Relaxed structures: Pm-3m HoMg(110) on Fm-3m Cu(110)

4 cells of HoMg(110) on 9 of Cu(110), with [001] along [1-10]; the film is strained by +0.6% and +0.6% in the plane and −0.2% along its normal. The learned potential PET-MAD placed the film on the substrate, for up to three pairs of terminations. DFT then relaxed up to 6 Å on each side of the interface, with the rest of the substrate held and the rest of the film rigid, and the same atoms of each slab alone.

The interface (90 Cu, 20 Ho and 20 Mg atoms), relaxed in r2SCAN+rVV10:
130
Lattice="7.5718 0 0 0 10.7081 0 0 0 38.4" pbc="T T F"
Cu 1.266 1.783 7.22
Cu 3.789 1.783 7.22
Cu 6.313 1.783 7.22
Cu 1.266 5.352 7.22
Cu 3.789 5.352 7.22
Cu 6.313 5.352 7.22
Cu 1.266 8.921 7.22
Cu 3.789 8.921 7.22
Cu 6.313 8.921 7.22
Cu 0.004 3.568 8.355
Cu 2.528 3.568 8.355
Cu 5.052 3.568 8.355
Cu 0.004 7.137 8.355
Cu 2.528 7.137 8.355
Cu 5.052 7.137 8.355
Cu 0.004 10.706 8.355
Cu 2.528 10.706 8.355
Cu 5.052 10.706 8.355
Cu 1.267 1.785 9.653
Cu 3.791 1.785 9.653
Cu 6.315 1.785 9.653
Cu 1.267 5.354 9.653
Cu 3.791 5.354 9.653
Cu 6.315 5.354 9.653
Cu 1.267 8.924 9.653
Cu 3.791 8.924 9.653
Cu 6.315 8.924 9.653
Cu 0.001 0 10.888
Cu 2.525 0 10.888
Cu 5.049 0 10.888
Cu 0.001 3.569 10.888
Cu 2.525 3.569 10.888
Cu 5.049 3.569 10.888
Cu 0.001 7.139 10.888
Cu 2.525 7.139 10.888
Cu 5.049 7.139 10.888
Cu 1.262 1.785 12.126
Cu 3.786 1.785 12.126
Cu 6.31 1.785 12.126
Cu 1.262 5.354 12.126
Cu 3.786 5.354 12.126
Cu 6.31 5.354 12.126
Cu 1.262 8.924 12.126
Cu 3.786 8.924 12.126
Cu 6.31 8.924 12.126
Cu 2.518 0 13.39
Cu 5.051 0 13.39
Cu 7.57 0 13.408
Cu 2.526 3.538 13.382
Cu 5.044 3.538 13.382
Cu 7.571 3.53 13.378
Cu 2.526 7.17 13.382
Cu 5.044 7.171 13.382
Cu 7.571 7.179 13.378
Cu 1.263 5.354 14.554
Cu 3.784 5.354 14.643
Cu 6.305 5.354 14.553
Cu 1.258 1.731 14.698
Cu 3.783 1.724 14.664
Cu 6.309 1.73 14.698
Cu 1.258 8.978 14.697
Cu 3.784 8.985 14.664
Cu 6.309 8.978 14.698
Cu 2.54 3.504 15.847
Cu 5.025 3.503 15.846
Cu 7.569 3.53 15.844
Cu 2.541 7.205 15.847
Cu 5.025 7.206 15.846
Cu 7.569 7.179 15.843
Cu 2.515 0 15.976
Cu 5.05 0 15.977
Cu 7.568 0 16.041
Cu 1.366 5.355 16.899
Cu 6.197 5.355 16.897
Cu 3.781 5.354 17.132
Cu 3.782 1.802 17.243
Cu 3.782 8.908 17.244
Cu 1.226 1.818 17.334
Cu 6.339 1.819 17.335
Cu 1.225 8.891 17.335
Cu 6.338 8.89 17.338
Cu 2.463 3.652 18.322
Cu 5.101 3.655 18.321
Cu 7.567 4.029 18.253
Cu 7.566 6.682 18.252
Cu 2.463 7.057 18.322
Cu 5.099 7.053 18.32
Cu 2.542 0.001 18.467
Cu 5.022 0.002 18.468
Cu 7.568 0.001 18.636
Mg 1.773 5.355 20.22
Mg 5.8 5.356 20.221
Ho 3.786 2.314 20.273
Ho 0 2.481 20.264
Ho 0.004 8.231 20.263
Ho 3.787 8.398 20.273
Mg 1.717 0.003 20.849
Mg 5.856 0.001 20.849
Mg 1.889 2.653 23.015
Mg 5.684 2.653 23.015
Ho 3.786 5.362 23.042
Mg 1.888 8.068 23.017
Mg 5.686 8.068 23.015
Ho 0.001 5.359 23.093
Ho 3.787 0.006 23.237
Ho 0 0.008 23.331
Mg 1.894 0.007 25.774
Mg 5.68 0.007 25.774
Ho 0.001 2.684 25.774
Ho 3.787 2.684 25.774
Mg 1.894 5.361 25.774
Mg 5.68 5.361 25.774
Ho 0.001 8.038 25.774
Ho 3.787 8.038 25.774
Mg 1.894 2.684 28.411
Mg 5.68 2.684 28.411
Mg 1.894 8.038 28.411
Mg 5.68 8.038 28.411
Ho 3.782 0.005 28.496
Ho 7.568 0.005 28.496
Ho 3.782 5.359 28.496
Ho 7.568 5.359 28.496
Ho 0 2.673 31.013
Ho 3.786 2.673 31.013
Ho 0 8.027 31.013
Ho 3.786 8.027 31.013
Mg 1.892 5.351 31.171
Mg 5.678 5.351 31.171
Mg 1.892 10.705 31.171
Mg 5.678 10.705 31.171

The strained slab of Pm-3m HoMg(110) alone (20 Ho and 20 Mg atoms), relaxed in r2SCAN+rVV10:
40
Lattice="7.5718 0 0 0 10.7081 0 0 0 24" pbc="T T F"
Mg 1.895 0.01 6.531
Mg 5.681 0.01 6.531
Mg 1.895 5.364 6.531
Mg 5.681 5.364 6.531
Ho 0.002 2.687 6.88
Ho 3.788 2.687 6.88
Ho 0.002 8.041 6.88
Ho 3.788 8.041 6.88
Ho 0.001 0.011 9.222
Ho 3.787 0.011 9.222
Ho 0.001 5.365 9.222
Ho 3.787 5.365 9.222
Mg 1.895 2.688 9.433
Mg 5.681 2.688 9.433
Mg 1.895 8.042 9.433
Mg 5.681 8.042 9.433
Mg 1.895 0.012 12.002
Mg 5.681 0.012 12.002
Ho 0.002 2.689 12.002
Ho 3.788 2.689 12.002
Mg 1.895 5.366 12.002
Mg 5.681 5.366 12.002
Ho 0.002 8.043 12.002
Ho 3.788 8.043 12.002
Mg 1.895 2.689 14.639
Mg 5.681 2.689 14.639
Mg 1.895 8.043 14.639
Mg 5.681 8.043 14.639
Ho 3.783 0.01 14.724
Ho 7.569 0.01 14.724
Ho 3.783 5.364 14.724
Ho 7.569 5.364 14.724
Ho 0.001 2.678 17.242
Ho 3.787 2.678 17.242
Ho 0.001 8.032 17.242
Ho 3.787 8.032 17.242
Mg 1.893 0.002 17.399
Mg 5.679 0.002 17.399
Mg 1.893 5.356 17.399
Mg 5.679 5.356 17.399
